Relaxed surfaces of HoMg2 (P63/mmc)

Miller indices refer to the conventional cell with roughly a = 6.0 Å, c = 9.8 Å. A slab's termination, or an adsorbate's site, needn't be the most stable one. Unless it was free, the lattice is the bulk crystal's, which may come from another functional.

A (10-10) slab (8 Ho and 16 Mg atoms), relaxed in RPBE:
24
Lattice="6.1025 0 0 0 9.9116 0 0 0 24.2399" pbc="T T F"
Mg 3.051 7.434 7.55
Ho 0 5.689 7.981
Ho 0 9.178 7.981
Mg 1.469 2.478 8.527
Mg 4.633 2.478 8.527
Mg 3.051 0.017 9.485
Mg 3.051 4.938 9.485
Mg 1.506 7.434 10.417
Mg 4.597 7.434 10.417
Ho 0 0.63 11.213
Ho 0 4.326 11.213
Mg 3.051 2.478 11.263
Ho 3.051 5.586 13.026
Mg 0 7.434 12.977
Ho 3.051 9.282 13.026
Mg 1.545 2.478 13.822
Mg 4.557 2.478 13.822
Mg 0 4.973 14.755
Mg 0 9.894 14.755
Mg 1.582 7.434 15.713
Mg 4.52 7.434 15.713
Ho 3.051 0.733 16.259
Ho 3.051 4.223 16.259
Mg 0 2.478 16.69

A (10-10) slab with H added as an adsorbate (1 H, 8 Ho and 16 Mg atoms), relaxed in RPBE with the first 15 atoms held:
25
Lattice="6.1025 0 0 0 9.9116 0 0 0 24.2399" pbc="T T F"
Mg 3.051 7.434 6.3
Ho 0 5.689 6.731
Ho 0 9.178 6.731
Mg 1.469 2.478 7.277
Mg 4.633 2.478 7.277
Mg 3.051 0.017 8.235
Mg 3.051 4.938 8.235
Mg 1.506 7.434 9.167
Mg 4.597 7.434 9.167
Ho 0 0.63 9.963
Mg 3.051 2.478 10.013
Ho 0 4.326 9.963
Mg 0 7.434 11.727
Ho 3.051 5.586 11.776
Ho 3.051 9.282 11.776
Mg 1.538 2.478 12.562
Mg 4.55 2.478 12.558
Mg 0.004 4.968 13.523
Mg 0.004 9.9 13.523
Mg 1.604 7.434 14.444
Mg 4.521 7.434 14.454
Ho 3.029 0.783 15.029
Ho 3.029 4.173 15.029
Mg 0.027 2.478 15.409
H 2.136 2.478 16.169

A (10-10) slab with H added as an adsorbate (1 H, 8 Ho and 16 Mg atoms), relaxed in RPBE with the first 15 atoms held:
25
Lattice="6.1025 0 0 0 9.9116 0 0 0 24.2399" pbc="T T F"
Mg 3.051 7.434 6.3
Ho 0 5.689 6.731
Ho 0 9.178 6.731
Mg 1.469 2.478 7.277
Mg 4.633 2.478 7.277
Mg 3.051 0.017 8.235
Mg 3.051 4.938 8.235
Mg 1.506 7.434 9.167
Mg 4.597 7.434 9.167
Ho 0 0.63 9.963
Mg 3.051 2.478 10.013
Ho 0 4.326 9.963
Mg 0 7.434 11.727
Ho 3.051 5.586 11.776
Ho 3.051 9.282 11.776
Mg 1.545 2.515 12.568
Mg 4.557 2.515 12.568
Mg 0 0.012 13.541
Mg 0 5.011 13.496
Mg 1.611 7.448 14.504
Mg 4.491 7.448 14.504
Ho 3.051 0.854 14.979
Ho 3.051 4.423 15.074
Mg 0 2.569 15.44
H 3.051 6.538 15.729

A (0001) slab (8 Ho and 16 Mg atoms), relaxed in r2SCAN with the first 12 atoms held:
24
Lattice="6.0125 0 0 -3.0063 5.207 0 0 0 33.0923" pbc="T T F"
Mg 0 1.78 12.563
Mg -1.464 4.317 12.563
Mg 1.464 4.317 12.563
Ho 3.006 1.736 14.384
Mg 0 0 15.01
Ho 0 3.471 15.636
Mg 1.542 0.89 17.457
Mg 4.471 0.89 17.457
Mg 3.006 3.427 17.457
Ho 0 3.471 19.277
Mg 0 0 19.903
Ho 3.006 1.736 20.529
Mg 1.504 0.868 7.715
Mg 4.509 0.868 7.715
Mg 3.006 3.471 7.715
Ho 0 3.471 9.513
Mg 0 0 10.145
Ho 3.006 1.736 10.619
Mg 0 1.763 22.36
Mg -1.48 4.326 22.36
Mg 1.48 4.326 22.36
Ho 3.006 1.736 24.133
Mg 0 0 24.959
Ho 0 3.471 25.155

A (11-22) slab (16 Ho and 32 Mg atoms), relaxed in r2SCAN:
48
Lattice="10.414 0 0 0 11.486 0 0 0 25.5859" pbc="T T F"
Mg 3.435 0.515 7.837
Ho 8.675 2.068 8.924
Mg 4.107 5.619 8.887
Ho 6.911 7.81 8.914
Mg 6.076 11.19 8.902
Mg 0.83 11.278 8.906
Mg 5.227 2.617 8.966
Mg 9.643 5.416 8.957
Mg 0.007 8.267 9.058
Ho 1.719 3.075 9.435
Ho 3.465 8.905 9.436
Mg 6.965 4.706 10.209
Mg 8.63 10.426 10.237
Ho 3.439 0.478 11.139
Ho 1.727 6.224 11.224
Mg 4.287 3.895 11.508
Mg 9.515 3.909 11.496
Mg 5.19 6.776 11.522
Mg 6.089 9.678 11.468
Mg 10.395 1.008 11.553
Mg 0.891 9.636 11.564
Ho 6.907 1.586 11.835
Ho 8.684 7.27 11.829
Mg 1.781 3.088 12.796
Mg 3.426 8.869 12.79
Ho 6.937 4.687 13.756
Ho 8.714 10.37 13.751
Mg 4.316 2.32 14.022
Mg 5.226 10.949 14.033
Mg 9.532 2.278 14.118
Mg 0.017 5.181 14.064
Mg 6.106 8.048 14.09
Mg 0.92 8.062 14.078
Ho 3.48 5.732 14.362
Ho 1.768 11.478 14.447
Mg 6.991 1.53 15.349
Mg 8.656 7.251 15.377
Ho 1.742 3.051 16.149
Ho 3.488 8.881 16.151
Mg 5.2 3.689 16.528
Mg 5.978 6.54 16.629
Mg 10.394 9.34 16.62
Mg 4.377 0.678 16.68
Mg 9.545 0.766 16.684
Ho 8.71 4.147 16.672
Mg 1.1 6.338 16.699
Ho 6.946 9.888 16.661
Mg 1.772 11.441 17.748

A (10-13) slab (16 Ho and 32 Mg atoms), relaxed in r2SCAN with the first 20 atoms held:
48
Lattice="6.0125 0 0 3.0063 18.4334 0 0 0 25.6609" pbc="T T F"
Mg 3.006 0.783 10.689
Mg 6.013 4.986 10.943
Ho 3.006 9.597 11.68
Mg 4.548 12.751 11.852
Mg 7.477 12.751 11.852
Ho 6.013 15.943 12.001
Mg 6.013 7.794 12.071
Ho 3.006 18.078 12.14
Mg 1.464 2.837 12.289
Mg 4.548 2.837 12.289
Ho 3.006 5.991 12.462
Mg 6.013 10.601 13.199
Mg 3.006 14.804 13.453
Mg 3.006 0.574 13.707
Ho 6.013 5.184 14.444
Mg 1.542 8.338 14.617
Mg 4.471 8.338 14.617
Mg 3.006 3.381 14.835
Ho 3.006 11.53 14.766
Ho 6.013 13.666 14.905
Mg 3.005 1.31 7.72
Mg 6.012 4.728 7.949
Mg 3.01 9.495 8.375
Mg 4.525 17.174 9.034
Mg 7.499 17.174 9.033
Ho 6.011 13.992 9.183
Mg 3.005 12.239 9.265
Ho 6.011 1.84 9.391
Ho 3.008 4.014 9.525
Mg 1.524 7.178 9.505
Mg 4.491 7.178 9.502
Ho 6.013 10.388 9.857
Mg 3.006 15.026 10.42
Mg 4.533 16.878 15.03
Mg 7.492 16.878 15.03
Ho 6.013 1.585 15.203
Mg 3.005 6.207 16.098
Mg 6.014 10.359 16.277
Mg 3.007 14.685 16.5
Ho 3.006 0.771 17.015
Mg 1.464 3.895 17.322
Mg 4.548 3.895 17.323
Ho 6.012 7.099 17.258
Ho 3.007 9.378 17.377
Mg 3.005 17.627 17.649
Ho 6.013 15.692 17.689
Mg 4.515 12.494 17.759
Mg 7.511 12.494 17.759

A (20-21) slab (20 Ho and 40 Mg atoms), relaxed in r2SCAN with the first 19 atoms held:
60
Lattice="6.0125 0 0 3.0063 20.2539 0 0 0 27.3397" pbc="T T F"
Mg 3.006 6.212 11.61
Ho 3.006 13.135 11.702
Mg 4.471 16.322 11.675
Mg 7.554 16.322 11.675
Ho 6.013 7.96 12.122
Mg 3.006 3.39 12.702
Ho 3.006 19.074 13.282
Mg 4.548 10.712 13.729
Mg 7.477 10.712 13.729
Ho 6.013 13.899 13.702
Mg 3.006 0.568 13.794
Mg 3.006 8.119 13.96
Mg 3.006 15.67 14.126
Ho 6.013 2.339 14.218
Mg 1.464 5.526 14.191
Mg 4.548 5.526 14.191
Ho 6.013 17.418 14.638
Mg 3.006 12.848 15.218
Ho 6.013 8.278 15.798
Mg 6.013 4.542 7.908
Ho 3.007 0.133 8.536
Mg 6.013 1.712 8.625
Mg 4.472 12.132 8.775
Mg 7.553 12.131 8.776
Ho 3.007 15.257 8.929
Mg 6.015 17.097 8.951
Mg 6.012 9.468 9.054
Mg 1.512 6.854 9.171
Mg 4.5 6.854 9.17
Ho 3.007 3.642 9.349
Ho 3.007 18.727 9.692
Mg 6.013 14.251 10.207
Ho 3.005 9.595 10.793
Ho 6.013 4.398 11.114
Mg 1.455 1.243 11.221
Mg 4.558 1.242 11.221
Mg 6.012 11.391 11.29
Mg 6.012 18.895 11.482
Mg 4.535 20.124 16.249
Mg 7.489 20.124 16.25
Ho 3.007 3.091 16.263
Mg 3.006 10.027 16.301
Mg 3.006 17.553 16.456
Mg 6.013 4.853 16.64
Ho 6.012 11.829 16.713
Mg 4.562 14.969 16.691
Mg 7.463 14.968 16.691
Ho 3.006 6.666 17.15
Mg 6.012 1.961 17.727
Ho 6.013 17.702 18.236
Ho 3.005 12.598 18.522
Mg 1.484 9.477 18.736
Mg 4.527 9.477 18.735
Mg 6.012 6.803 18.877
Ho 3.005 0.937 18.991
Mg 3.005 19.328 18.982
Mg 1.542 4.107 19.147
Mg 4.471 4.107 19.147
Mg 6.012 14.247 19.263
Ho 3.004 15.994 19.384

A (10-11) slab (24 Ho and 48 Mg atoms), relaxed in r2SCAN:
72
Lattice="6.0125 0 0 0 22.1711 0 0 0 29.1305" pbc="T T F"
Mg 0 21.673 7.974
Mg 1.539 2.44 8.119
Mg 4.474 2.44 8.119
Mg 1.466 13.752 8.18
Mg 4.546 13.752 8.18
Ho 3.006 5.58 8.937
Ho 0 16.838 9.013
Mg 0 7.449 9.37
Mg 3.006 18.588 9.448
Ho 0 10.896 9.692
Ho 3.006 21.882 9.698
Mg 0 4.314 9.923
Mg 3.006 15.501 10.002
Mg 3.006 12.347 10.302
Mg 0 1.265 10.445
Ho 3.006 8.836 10.456
Ho 0 19.95 10.671
Ho 3.006 2.91 11.151
Ho 0 14.043 11.161
Mg 1.527 6.078 11.836
Mg 4.486 6.078 11.836
Mg 1.479 17.177 11.948
Mg 4.534 17.177 11.948
Mg 0 8.658 12.23
Mg 3.006 19.718 12.375
Mg 1.552 11.229 12.622
Mg 4.46 11.229 12.622
Mg 1.461 0.119 12.717
Mg 4.551 0.119 12.717
Ho 0 3.255 13.28
Ho 3.006 14.332 13.295
Ho 3.006 8.399 14.024
Mg 3.006 4.859 14.057
Mg 0 15.936 14.153
Ho 0 19.452 14.164
Mg 3.006 1.874 14.565
Mg 0 12.96 14.565
Ho 0 6.467 14.967
Mg 0 9.984 14.978
Ho 3.006 17.52 15.106
Mg 3.006 21.06 15.073
Ho 3.006 11.587 15.836
Ho 0 0.493 15.85
Mg 1.461 3.63 16.414
Mg 4.551 3.63 16.414
Mg 1.552 14.69 16.508
Mg 4.46 14.69 16.508
Mg 3.006 6.201 16.756
Mg 0 17.261 16.901
Mg 1.479 8.743 17.183
Mg 4.534 8.743 17.183
Mg 1.527 19.841 17.295
Mg 4.486 19.841 17.295
Ho 3.006 0.838 17.98
Ho 0 11.876 17.97
Ho 0 5.97 18.46
Mg 0 2.483 18.686
Ho 3.006 17.083 18.674
Mg 3.006 13.572 18.829
Mg 3.006 10.418 19.128
Mg 0 21.606 19.208
Ho 3.006 4.038 19.432
Ho 0 15.023 19.439
Mg 3.006 7.331 19.682
Mg 0 18.47 19.761
Ho 0 9.082 20.118
Ho 3.006 20.339 20.194
Mg 1.539 1.309 21.011
Mg 4.474 1.309 21.011
Mg 1.466 12.168 20.951
Mg 4.546 12.168 20.951
Mg 0 4.246 21.156

A (21-33) slab (28 Ho and 56 Mg atoms), relaxed in r2SCAN with the first 33 atoms held:
84
Lattice="11.486 0 0 -1.5737 15.8296 0 0 0 27.0245" pbc="T T F"
Ho 3.129 9.446 11.644
Mg 5.487 6.84 11.706
Mg 4.68 14.694 11.75
Ho 7.805 4.202 11.84
Mg 2.596 5.967 11.883
Ho 8.872 7.733 11.925
Mg -1.063 13.07 12.016
Ho 2.062 2.489 12.121
Mg -0.296 5.094 12.059
Mg 5.447 1.713 12.614
Mg 8.339 0.829 12.725
Mg 9.657 15.775 12.837
Ho 1.555 14.999 13.33
Mg 4.68 4.418 13.435
Mg 3.914 12.393 13.391
Ho 6.232 9.754 13.526
Mg 1.022 11.52 13.568
Ho 7.298 13.286 13.61
Mg 10.423 2.793 13.701
Mg 9.616 10.647 13.745
Ho 0.489 8.042 13.806
Mg 3.873 7.266 14.299
Mg 6.765 6.382 14.411
Mg 9.657 5.498 14.522
Ho 1.555 4.722 15.015
Mg 3.914 2.117 15.077
Mg 3.107 9.97 15.12
Ho 4.658 15.307 15.211
Mg 1.022 1.243 15.253
Ho 7.298 3.009 15.296
Mg 9.616 0.37 15.43
Mg 8.85 8.346 15.386
Ho -1.085 13.594 15.492
Mg 1.345 14.637 7.888
Mg 9.51 15.661 7.874
Mg 7.169 11.725 8.302
Mg 7.846 3.641 8.544
Mg 1.246 9.94 8.64
Mg 4.12 10.751 8.591
Ho 4.73 14.122 8.562
Mg 2.021 1.886 8.673
Ho 9.353 9.02 8.757
Ho -1.113 12.428 8.783
Ho 3.632 7.283 9.028
Mg 6.995 6.42 9.18
Mg 1.386 4.666 9.446
Mg 9.9 5.631 9.405
Mg 7.174 1.225 9.979
Ho 4.681 3.884 10.07
Mg 6.257 9.167 10.054
Mg 4.187 0.405 10.181
Ho 10.448 2.202 10.31
Mg 0.524 7.528 10.324
Ho 7.767 14.438 10.307
Ho 2.052 12.767 10.442
Mg -0.313 15.358 10.381
Mg 5.467 11.982 10.951
Mg 8.324 11.092 11.094
Mg -0.253 10.22 11.184
Mg 2.298 12.833 15.941
Mg 5.203 11.941 16.038
Mg 8.053 11.059 16.171
Ho -0.011 10.312 16.668
Ho 4.652 4.965 16.78
Mg 1.525 15.524 16.805
Mg -0.567 6.829 16.908
Mg 2.418 7.692 16.855
Ho 5.76 8.586 16.891
Ho 10.426 3.326 17.058
Mg 7.267 13.871 17.076
Mg 7.944 5.992 17.152
Mg 5.207 1.588 17.734
Mg 2.231 2.547 17.687
Mg 8.112 0.788 17.959
Ho 9.899 15.765 18.102
Ho 3.127 10.681 18.335
Mg 1.536 5.327 18.379
Ho 4.173 14.023 18.373
Mg 9.412 12.31 18.524
Mg 0.799 13.125 18.494
Mg 7.284 3.569 18.575
Ho 8.808 8.943 18.552
Mg 6.362 11.334 18.824
Mg 0.617 8.449 19.182

A (11-22) slab (16 Ho and 32 Mg atoms), relaxed in r2SCAN with the first 24 atoms held:
48
Lattice="10.414 0 0 0 11.486 0 0 0 24.6327" pbc="T T F"
Mg 6.987 4.68 10.231
Mg 8.634 10.423 10.231
Ho 3.471 0.489 11.185
Ho 1.736 6.232 11.185
Mg 0 1.022 11.512
Mg 4.317 3.873 11.545
Mg 9.524 3.914 11.479
Mg 5.207 6.765 11.512
Mg 0.89 9.616 11.545
Mg 6.097 9.657 11.479
Ho 6.943 1.555 11.84
Ho 8.678 7.298 11.84
Mg 1.78 3.107 12.793
Mg 3.427 8.85 12.793
Ho 6.943 4.658 13.746
Ho 8.678 10.401 13.746
Mg 4.317 2.34 14.041
Mg 0.89 8.083 14.041
Mg 9.524 2.3 14.107
Mg 0 5.191 14.074
Mg 6.097 8.042 14.107
Mg 5.207 10.934 14.074
Ho 3.471 5.725 14.401
Ho 1.736 11.467 14.401
Mg 3.462 0.494 7.859
Mg 1.745 6.237 7.859
Ho 8.678 2.064 8.898
Mg 9.529 5.417 8.906
Mg 4.355 5.541 8.907
Ho 6.943 7.807 8.898
Mg 6.092 11.16 8.906
Mg 0.852 11.284 8.907
Mg 5.257 2.57 9.008
Mg 10.364 8.313 9.008
Ho 1.749 3.11 9.406
Ho 3.458 8.853 9.406
Mg 6.981 1.514 15.394
Mg 8.639 7.257 15.394
Ho 1.715 3.1 16.123
Ho 3.492 8.843 16.123
Mg 9.645 0.779 16.646
Mg 5.187 3.655 16.565
Mg 5.976 6.522 16.646
Mg 0.02 9.398 16.565
Mg 4.156 0.622 16.699
Ho 8.7 4.153 16.678
Mg 1.051 6.365 16.699
Ho 6.921 9.896 16.678

A (21-33) slab (28 Ho and 56 Mg atoms), relaxed in r2SCAN with the first 33 atoms held:
84
Lattice="11.486 0 0 -1.5737 15.8296 0 0 0 26.6433" pbc="T T F"
Mg 1.533 15.523 11.146
Ho 4.658 5.031 11.236
Mg -0.552 6.796 11.279
Ho 5.725 8.562 11.321
Mg 7.276 13.899 11.412
Ho 10.401 3.318 11.517
Mg 8.042 5.923 11.455
Mg 2.3 2.542 12.01
Mg 5.191 1.658 12.121
Mg 8.083 0.774 12.233
Ho 9.894 15.828 12.725
Mg 1.533 5.247 12.831
Mg 0.766 13.222 12.787
Ho 3.084 10.583 12.921
Mg 9.361 12.349 12.964
Ho 4.151 14.115 13.006
Mg 7.276 3.622 13.097
Mg 6.469 11.476 13.14
Ho 8.827 8.871 13.202
Mg 0.726 8.095 13.695
Mg 3.618 7.211 13.806
Mg 6.509 6.327 13.918
Ho 9.894 5.551 14.411
Mg 0.766 2.946 14.472
Mg -0.041 10.799 14.516
Ho 3.084 0.307 14.607
Mg 9.361 2.072 14.649
Ho 4.151 3.838 14.691
Mg 6.469 1.199 14.826
Mg 5.702 9.175 14.782
Ho 7.254 14.423 14.887
Mg -0.848 13.647 15.38
Mg 2.044 12.764 15.492
Mg 4.022 12.553 7.716
Mg 4.657 4.475 7.958
Mg 9.59 10.76 8.044
Mg 0.951 11.585 8.01
Ho 1.567 14.906 8.008
Mg 10.405 2.781 8.219
Ho 6.215 9.86 8.153
Ho 7.254 13.188 8.208
Ho 0.481 8.111 8.415
Mg 3.846 7.261 8.575
Mg 9.714 5.531 8.843
Mg 6.743 6.461 8.802
Mg 3.99 2.041 9.366
Mg 3.106 10.01 9.44
Ho 1.533 4.726 9.483
Mg 9.573 0.335 9.643
Mg 1.002 1.171 9.602
Ho 4.642 15.288 9.626
Ho 7.296 3.078 9.748
Mg 8.86 8.362 9.724
Ho -1.1 13.578 9.921
Mg 2.332 12.817 10.365
Mg 5.181 11.932 10.492
Mg 8.085 11.049 10.586
Ho -0.016 10.282 11.012
Mg 2.345 7.674 11.098
Mg 4.902 11.882 15.592
Mg -0.828 8.513 16.121
Ho 8.309 11.123 16.063
Mg 11.43 0.518 16.216
Ho 1.498 5.861 16.331
Mg 7.776 7.656 16.304
Ho 7.26 4.141 16.443
Ho 2.602 9.362 16.378
Mg 4.885 6.756 16.481
Mg 4.113 14.712 16.478
Mg 2.059 2.422 17.131
Mg 10.562 3.38 17.082
Mg 4.955 1.64 17.344
Ho 8.319 0.764 17.5
Mg 9.813 6.132 17.844
Ho -0.039 11.469 17.771
Ho 1.019 14.863 17.803
Mg 6.251 13.144 17.933
Mg 9.123 13.944 17.906
Ho 5.695 9.746 17.976
Mg 4.11 4.428 18.064
Mg 3.214 12.136 18.261
Mg 9.007 9.225 18.64
Mg 0.46 8.209 18.737
Mg 3.296 7.405 18.842

A (11-20) slab (16 Ho and 32 Mg atoms), relaxed in r2SCAN with the first 24 atoms held:
48
Lattice="9.7866 0 0 0 10.414 0 0 0 25.9006" pbc="T T F"
Ho 0.626 1.736 10.676
Ho 4.267 1.736 10.676
Mg 7.34 3.427 10.676
Mg 0 5.207 10.676
Mg 4.893 5.207 10.676
Mg 2.447 6.987 10.676
Ho 5.519 8.678 10.676
Ho 9.161 8.678 10.676
Mg 7.34 0.89 12.141
Mg 2.447 9.524 12.141
Mg 2.447 4.317 12.218
Mg 7.34 6.097 12.218
Mg 0 0 13.683
Mg 4.893 0 13.683
Mg 2.447 1.78 13.683
Ho 5.519 3.471 13.683
Ho 9.161 3.471 13.683
Ho 0.626 6.943 13.683
Ho 4.267 6.943 13.683
Mg 7.34 8.634 13.683
Mg 2.447 4.317 15.147
Mg 7.34 6.097 15.147
Mg 7.34 0.89 15.224
Mg 2.447 9.524 15.224
Mg 2.447 1.792 7.744
Mg 7.34 8.622 7.744
Mg 0 0 7.785
Mg 4.893 0 7.785
Ho 5.488 3.432 7.951
Ho 9.192 3.432 7.951
Ho 0.595 6.982 7.951
Ho 4.298 6.982 7.951
Mg 2.447 4.389 9.006
Mg 7.34 6.025 9.006
Mg 7.34 0.918 9.184
Mg 2.447 9.496 9.184
Ho 0.569 1.722 16.517
Ho 4.324 1.722 16.517
Ho 5.463 8.692 16.517
Ho 9.217 8.692 16.517
Mg 0 5.207 16.676
Mg 4.893 5.207 16.676
Mg 7.34 3.421 16.778
Mg 2.447 6.993 16.778
Mg 7.34 0.435 18.177
Mg 2.447 3.908 18.177
Mg 7.34 6.506 18.177
Mg 2.447 9.979 18.177

A (21-32) slab (24 Ho and 48 Mg atoms), relaxed in r2SCAN with the first 26 atoms held:
72
Lattice="11.486 0 0 -5.1913 14.6092 0 0 0 26.2954" pbc="T T F"
Mg 3.147 3.593 11.322
Mg 0.552 10.897 11.322
Mg 5.232 1.426 11.658
Ho 2.659 13.701 11.697
Mg 0.256 2.935 11.923
Mg 3.443 10.286 11.97
Ho 4.188 6.856 12.164
Ho 6.828 9.43 12.306
Mg 7.572 6.001 12.5
Mg -0.726 13.352 12.547
Mg 10.975 0.252 12.812
Ho 8.357 2.585 12.773
Mg -1.022 5.389 13.148
Mg -3.618 12.694 13.148
Ho 1.085 8.193 13.523
Mg -1.533 10.527 13.483
Mg 4.977 12.036 13.749
Mg 1.87 4.778 13.796
Ho 2.614 1.348 13.99
Ho 5.254 3.922 14.131
Mg 5.999 0.493 14.326
Mg -2.3 7.843 14.373
Mg 4.21 9.353 14.638
Ho 1.592 11.686 14.599
Mg 6.295 7.186 14.974
Mg 3.699 14.49 14.974
Mg 0.138 0.031 7.907
Mg -2.895 12.579 8.035
Mg 0.039 6.645 8.361
Ho -0.507 10.151 8.357
Mg 3.417 13.973 8.39
Mg 4.209 2.306 8.765
Ho 1.012 3.335 8.782
Ho 3.563 5.783 8.913
Mg 7.672 9.699 8.893
Mg 2.599 11.277 9.133
Ho 0.072 13.583 9.289
Mg 7.273 1.828 9.503
Mg 4.729 9.06 9.536
Mg 6.822 6.948 9.781
Mg 10.151 1.263 10.127
Ho 9.384 4.618 10.061
Mg 1.809 8.438 10.075
Ho 5.791 12.334 10.309
Ho 2.08 0.307 10.495
Mg 6 4.246 10.703
Mg -2.35 11.509 10.698
Mg 1.049 5.772 11.028
Ho -1.56 8.098 10.964
Mg 8.382 5.016 15.278
Ho -0.468 2.691 15.43
Mg 3.418 6.552 15.583
Mg -4.865 13.86 15.611
Ho 7.331 10.434 15.699
Ho -1.505 13.04 15.885
Mg 7.633 2.337 16.217
Ho 0.017 6.162 16.294
Mg -0.825 9.586 16.258
Mg 2.691 3.815 16.49
Mg 4.739 1.698 16.763
Mg 2.119 8.96 16.771
Ho 4.223 11.786 17.001
Mg 1.682 14.115 17.168
Mg 1.891 0.935 17.433
Ho 5.843 5.018 17.379
Ho 8.352 7.49 17.526
Mg 5.186 8.5 17.509
Mg 0.826 11.431 17.853
Ho 9.994 0.624 17.975
Mg 9.141 4.227 18.021
Mg -4.162 12.545 18.196
Mg 0.447 3.39 18.425

A (30-31) slab (24 Ho and 48 Mg atoms), relaxed in r2SCAN with the first 27 atoms held:
72
Lattice="6.0125 0 0 3.0063 29.8179 0 0 0 25.4847" pbc="T T F"
Ho 3.006 13.535 10.979
Mg 6.013 24.09 11.088
Ho 6.013 4.828 11.197
Mg 1.464 1.655 11.493
Mg 4.548 1.655 11.493
Mg 3.006 6.629 11.471
Ho 6.013 8.414 11.833
Mg 6.013 28.909 11.942
Ho 3.006 19.586 12.052
Mg 6.013 21.371 12.414
Mg 4.471 26.344 12.392
Mg 7.554 26.344 12.392
Ho 3.006 23.171 12.688
Mg 3.006 3.909 12.797
Ho 6.013 14.464 12.906
Mg 1.464 11.291 13.202
Mg 4.548 11.291 13.202
Mg 3.006 16.265 13.18
Ho 6.013 18.05 13.542
Mg 3.006 8.727 13.651
Ho 3.006 29.222 13.761
Mg 3.006 1.189 14.123
Mg 1.464 6.162 14.101
Mg 4.548 6.162 14.101
Ho 6.013 2.99 14.397
Mg 3.006 13.545 14.506
Ho 6.013 24.101 14.615
Mg 6.012 4.656 7.943
Mg 6.013 17.217 7.952
Mg 1.541 12.297 8.146
Mg 4.471 12.297 8.146
Ho 3.006 15.457 8.072
Mg 6.013 9.668 8.623
Ho 3.007 18.845 8.66
Ho 3.006 0.316 8.906
Mg 6.013 1.899 8.876
Mg 1.513 7.062 8.976
Mg 4.499 7.062 8.976
Ho 3.006 3.873 9.412
Mg 6.013 14.507 9.437
Mg 6.013 26.872 9.61
Ho 3.006 25.028 9.728
Mg 4.451 21.85 9.764
Mg 7.574 21.85 9.763
Ho 3.006 28.561 10.215
Ho 3.006 9.919 10.341
Mg 6.013 19.305 10.253
Mg 6.013 11.743 10.709
Mg 4.49 16.738 10.72
Mg 7.535 16.738 10.72
Mg 4.528 20.9 14.875
Mg 7.497 20.9 14.875
Mg 3.006 25.908 14.889
Mg 3.006 18.33 15.341
Ho 6.013 27.735 15.272
Ho 6.013 9.051 15.386
Mg 4.568 15.782 15.829
Mg 7.457 15.782 15.83
Ho 6.013 12.591 15.859
Mg 3.006 10.728 15.99
Ho 3.006 3.943 16.15
Mg 3.006 23.135 16.16
Mg 1.488 0.843 16.606
Mg 4.525 0.843 16.606
Mg 6.012 5.653 16.714
Ho 3.006 7.421 16.691
Ho 6.012 18.787 16.931
Mg 3.006 28.005 16.976
Mg 4.549 25.352 17.442
Mg 7.476 25.352 17.442
Ho 6.013 22.178 17.525
Mg 3.006 20.422 17.641
